Relaxed structures from a DFT study of the (102)[010] symmetric tilt grain boundary in rutile SnO2

They can include metastable forms and reference structures, such as a clean host or a free molecule. Learned potentials proposed many of the starting structures, and made any amorphous part.

One form of the boundary (84 O and 42 Sn atoms), relaxed in r2SCAN:
126
Lattice="4.7596 0 0 0 10.0429 0 -2.0871 0 31.827" pbc="T T T"
Sn 2.38 5.021 0
O 1.476 9.139 0.299
O 3.86 3.676 0.485
Sn 0 7.772 0.735
O 0.901 1.893 1.085
O 3.279 6.422 1.205
Sn 2.368 0.51 1.5
O 1.475 4.636 1.825
O 3.862 9.204 1.939
Sn 0.003 3.306 2.334
O 0.871 7.384 2.572
O 3.274 1.941 2.691
Sn 2.379 6.03 3.017
O 1.488 0.116 3.317
O 3.856 4.7 3.566
Sn -0.029 8.82 3.768
O 0.859 2.899 4.181
O 3.197 7.498 4.175
Sn 2.395 1.561 4.476
O 1.492 5.575 4.853
O 3.913 0.245 4.966
Sn -0.05 4.36 5.483
O 0.795 8.361 5.609
O 3.216 2.966 5.763
Sn 2.291 7.04 5.969
O 1.575 0.926 6.279
O 4.006 5.996 6.542
Sn -0.019 9.84 6.836
O 3.124 8.594 7.057
O 0.882 3.795 7.286
Sn 2.304 2.294 7.483
O 4.177 1.411 7.935
O 1.919 6.432 7.979
Sn 3.792 7.316 8.431
O 0.455 8.817 8.627
O 2.972 3.572 8.856
Sn 1.356 4.819 9.078
O 2.09 0.974 9.371
O -0.238 5.947 9.634
Sn 3.805 2.019 9.944
O 2.88 7.987 10.15
O 0.541 3.339 10.304
Sn 1.386 9.382 10.43
O 2.182 5.267 10.948
O -0.156 0.553 11.061
Sn 3.701 6.582 11.437
O 2.899 2.477 11.738
O 0.477 7.92 11.732
Sn 1.366 3.799 12.145
O 2.24 9.721 12.348
O -0.152 5.138 12.597
Sn 3.717 1.009 12.897
O 2.822 6.962 13.222
O 0.465 2.362 13.342
Sn 1.333 8.328 13.58
O 2.234 4.183 13.975
O -0.139 9.657 14.089
Sn 3.728 5.532 14.414
O 2.817 1.4 14.709
O 0.435 6.915 14.829
Sn 1.336 2.751 15.179
O 2.236 8.698 15.429
O -0.14 4.118 15.615
Sn -1.044 0 15.914
O 2.812 5.925 16.212
O 0.437 1.345 16.398
Sn 1.336 7.292 16.648
O 2.238 3.128 16.998
O -0.145 8.643 17.118
Sn -1.055 4.511 17.413
O 2.811 0.386 17.738
O 0.439 5.86 17.852
Sn 1.339 1.715 18.247
O 2.208 7.681 18.485
O -0.149 3.081 18.605
Sn -1.045 9.034 18.93
O 2.824 4.905 19.23
O 0.433 0.322 19.479
Sn 1.307 6.244 19.682
O 2.195 2.123 20.095
O -0.227 7.566 20.089
Sn -1.028 3.461 20.39
O 2.828 9.489 20.766
O 0.49 4.776 20.879
Sn 1.287 0.661 21.397
O 2.131 6.704 21.523
O -0.207 2.055 21.677
Sn -1.133 8.024 21.883
O 2.911 4.096 22.193
O 0.583 9.069 22.456
Sn 1.317 5.224 22.749
O -0.299 6.47 22.971
O 2.218 1.226 23.2
Sn -1.12 2.727 23.396
O 0.753 3.611 23.848
O -1.504 8.632 23.892
Sn 0.369 7.748 24.344
O 1.791 6.248 24.541
O -0.452 1.449 24.77
Sn 2.692 0.202 24.991
O -1.333 4.047 25.285
O 1.098 9.117 25.548
Sn 0.382 3.002 25.858
O -0.543 7.077 26.064
O 1.877 1.682 26.218
Sn 2.722 5.683 26.344
O -1.241 9.798 26.861
O 1.181 4.468 26.974
Sn 0.277 8.482 27.351
O 1.813 7.144 27.646
O -0.524 2.545 27.652
Sn 2.702 1.223 28.059
O -1.184 5.343 28.261
O 1.184 9.926 28.51
Sn 0.294 4.012 28.81
O -0.602 8.102 29.136
O 1.801 2.659 29.255
Sn 2.67 6.737 29.493
O -1.189 0.839 29.888
O 1.198 5.407 30.002
Sn 0.305 9.533 30.327
O -0.606 3.621 30.622
O 1.771 8.15 30.742
Sn 2.673 2.271 31.092
O -1.188 6.367 31.342
O 1.197 0.903 31.528

One form of the boundary (84 O and 42 Sn atoms), relaxed in r2SCAN:
126
Lattice="4.7596 0 0 0 10.0429 0 -1.8973 -0.0293 31.6952" pbc="T T T"
Sn 2.38 5.021 0
O 1.484 9.133 0.298
O 3.862 3.68 0.492
Sn 0 7.77 0.724
O 0.901 1.891 1.092
O 3.277 6.42 1.205
Sn 2.37 0.51 1.504
O 1.468 4.635 1.825
O 3.878 9.215 1.924
Sn 0.01 3.301 2.343
O 0.87 7.383 2.558
O 3.272 1.954 2.691
Sn 2.365 6.031 3.015
O 1.521 0.121 3.324
O 3.828 4.683 3.573
Sn -0.012 8.83 3.746
O 0.838 2.888 4.21
O 3.198 7.508 4.152
Sn 2.436 1.588 4.497
O 1.472 5.572 4.846
O 3.972 0.265 4.943
Sn -0.118 4.358 5.484
O 0.786 8.332 5.587
O 3.173 2.923 5.877
Sn 2.29 7.051 5.94
O 1.683 0.8 6.234
O 4.004 6.035 6.517
Sn 0.005 9.826 6.8
O 3.149 8.61 7.042
O 0.83 3.927 7.27
Sn 1.897 2.23 7.557
O -0.081 1.452 7.994
O 1.951 6.468 7.96
Sn 3.858 7.297 8.368
O 0.509 8.787 8.587
O 2.937 3.466 8.743
Sn 1.445 4.86 9.048
O 2.335 0.848 9.223
O -0.199 5.916 9.583
Sn 3.903 2.02 9.842
O 2.958 7.963 10.103
O 0.616 3.345 10.235
Sn 1.472 9.351 10.36
O 2.272 5.25 10.903
O -0.008 0.582 10.992
Sn 3.79 6.575 11.387
O 2.968 2.438 11.641
O 0.564 7.909 11.677
Sn 1.452 3.773 12.082
O 2.35 9.694 12.272
O -0.059 5.123 12.534
Sn 3.816 0.992 12.815
O 2.909 6.944 13.168
O 0.545 2.353 13.28
Sn 1.429 8.318 13.518
O 2.334 4.157 13.904
O -0.039 9.648 14.022
Sn 3.823 5.514 14.35
O 2.908 1.378 14.632
O 0.524 6.905 14.766
Sn 1.434 2.733 15.112
O 2.332 8.683 15.365
O -0.038 4.107 15.551
Sn -0.949 -0.015 15.848
O 2.901 5.907 16.144
O 0.53 1.33 16.33
Sn 1.428 7.281 16.583
O 2.338 3.108 16.93
O -0.046 8.636 17.063
Sn -0.961 4.5 17.345
O 2.902 0.366 17.674
O 0.528 5.856 17.792
Sn 1.433 1.695 18.177
O 2.317 7.66 18.415
O -0.047 3.07 18.527
Sn -0.953 9.022 18.881
O 2.921 4.891 19.161
O 0.512 0.319 19.423
Sn 1.41 6.241 19.614
O 2.299 2.104 20.018
O -0.106 7.576 20.054
Sn -0.927 3.438 20.308
O 2.87 9.432 20.703
O 0.59 4.763 20.793
Sn 1.39 0.663 21.335
O 2.246 6.669 21.46
O -0.096 2.05 21.592
Sn -1.04 7.994 21.853
O 3.062 4.098 22.113
O 0.527 9.166 22.472
Sn 1.418 5.154 22.647
O -0.074 6.548 22.952
O 2.354 1.227 23.108
Sn -0.996 2.717 23.328
O 0.911 3.546 23.735
O 2.943 8.561 23.702
Sn 0.965 7.784 24.138
O 2.033 6.087 24.425
O -0.286 1.404 24.653
Sn 2.858 0.188 24.895
O -1.142 3.978 25.178
O 1.179 9.213 25.461
Sn 0.572 2.962 25.755
O -0.31 7.091 25.818
O 2.076 1.681 26.109
Sn 2.981 5.656 26.211
O 1.39 4.442 26.849
O -1.109 9.748 26.752
Sn 0.427 8.426 27.199
O -0.336 2.506 27.544
O 2.024 7.126 27.485
Sn 2.874 1.184 27.949
O -0.966 5.331 28.122
O 1.341 9.893 28.371
Sn 0.497 3.983 28.68
O -0.41 8.06 29.004
O 1.993 2.63 29.137
Sn 2.852 6.713 29.352
O -1.016 0.798 29.772
O 1.395 5.379 29.87
Sn 0.492 9.504 30.192
O -0.414 3.594 30.49
O 1.961 8.122 30.603
Sn 2.862 2.243 30.971
O -1 6.334 31.203
O 1.379 0.88 31.397

One form of the boundary (84 O and 42 Sn atoms), relaxed in r2SCAN:
126
Lattice="4.7596 0 0 0 10.0429 0 -1.7273 0 31.574" pbc="T T T"
Sn 2.38 5.021 0
O 1.475 9.138 0.296
O 3.859 3.678 0.489
Sn -0.003 7.768 0.727
O 0.908 1.897 1.087
O 3.282 6.412 1.217
Sn 2.371 0.506 1.5
O 1.462 4.641 1.825
O 3.871 9.204 1.932
Sn 0.009 3.305 2.338
O 0.884 7.391 2.555
O 3.28 1.948 2.68
Sn 2.361 6.029 3.031
O 1.521 0.117 3.319
O 3.81 4.668 3.583
Sn -0.005 8.819 3.749
O 0.852 2.894 4.197
O 3.223 7.485 4.182
Sn 2.436 1.589 4.479
O 1.419 5.62 4.844
O 3.978 0.27 4.925
Sn -0.105 4.347 5.485
O 0.795 8.355 5.599
O 3.204 2.907 5.854
Sn 2.288 7.073 5.975
O 1.731 0.79 6.227
O 3.847 5.917 6.606
Sn 0.002 9.894 6.778
O 3.266 8.528 7.087
O 0.894 3.924 7.228
Sn 1.968 2.241 7.537
O 1.551 6.537 7.841
O -0.035 1.516 7.946
Sn -0.452 7.263 8.25
O 0.622 8.945 8.559
O 3.01 3.506 8.7
Sn 1.514 4.872 9.009
O 2.428 0.895 9.181
O -0.215 5.811 9.56
Sn 3.988 2.051 9.812
O 3.072 7.928 9.933
O 0.721 3.334 10.188
Sn 1.621 9.369 10.302
O 0.097 0.599 10.943
O 2.298 5.291 10.862
Sn 3.84 6.611 11.308
O 3.053 2.463 11.605
O 0.664 7.916 11.59
Sn 1.521 3.797 12.038
O 2.466 9.689 12.204
O -0.005 5.139 12.468
Sn 3.915 1.007 12.756
O 2.995 6.97 13.107
O 0.632 2.37 13.232
Sn 1.508 8.327 13.449
O 2.405 4.182 13.855
O 0.054 9.663 13.962
Sn 3.905 5.528 14.287
O 2.994 1.39 14.57
O 0.608 6.918 14.7
Sn 1.52 2.747 15.06
O 2.417 8.699 15.298
O 0.041 4.117 15.491
Sn -0.864 0 15.787
O 2.992 5.926 16.083
O 0.615 1.344 16.276
Sn 1.513 7.296 16.514
O 2.424 3.124 16.874
O 0.038 8.653 17.004
Sn -0.873 4.515 17.287
O 2.978 0.38 17.612
O 0.628 5.861 17.719
Sn 1.525 1.716 18.125
O 2.4 7.673 18.342
O 0.037 3.073 18.467
Sn -0.883 9.035 18.818
O 3.038 4.904 19.106
O 0.566 0.354 19.37
Sn 1.511 6.246 19.536
O 2.368 2.127 19.984
O -0.021 7.58 19.969
Sn -0.808 3.432 20.266
O 2.935 9.444 20.631
O 0.734 4.752 20.712
Sn 1.411 0.674 21.272
O 2.311 6.709 21.386
O -0.04 2.115 21.641
Sn -0.955 7.992 21.762
O 3.247 4.232 22.014
O 0.604 9.148 22.393
Sn 1.518 5.171 22.565
O 0.022 6.537 22.874
O 2.41 1.098 23.015
Sn -1.276 2.78 23.324
O 3.068 8.527 23.628
O 1.481 3.506 23.733
Sn 1.065 7.801 24.037
O 2.138 6.119 24.346
O -0.234 1.515 24.487
Sn 3.03 0.149 24.796
O -0.815 4.126 24.968
O 1.301 9.253 25.347
Sn 0.744 2.97 25.599
O -0.171 7.136 25.72
O 2.237 1.688 25.975
Sn 3.138 5.696 26.089
O -0.945 9.773 26.649
O 1.613 4.422 26.73
Sn 0.597 8.454 27.095
O -0.19 2.558 27.392
O 2.181 7.149 27.377
Sn 3.037 1.224 27.825
O -0.778 5.375 27.991
O 1.511 9.925 28.255
Sn 0.672 4.014 28.543
O -0.248 8.095 28.894
O 2.148 2.652 29.019
Sn 3.024 6.738 29.236
O -0.839 0.839 29.642
O 1.571 5.402 29.749
Sn 0.662 9.536 30.074
O -0.249 3.631 30.357
O 2.124 8.146 30.487
Sn 3.036 2.275 30.847
O -0.826 6.365 31.085
O 1.557 0.905 31.278
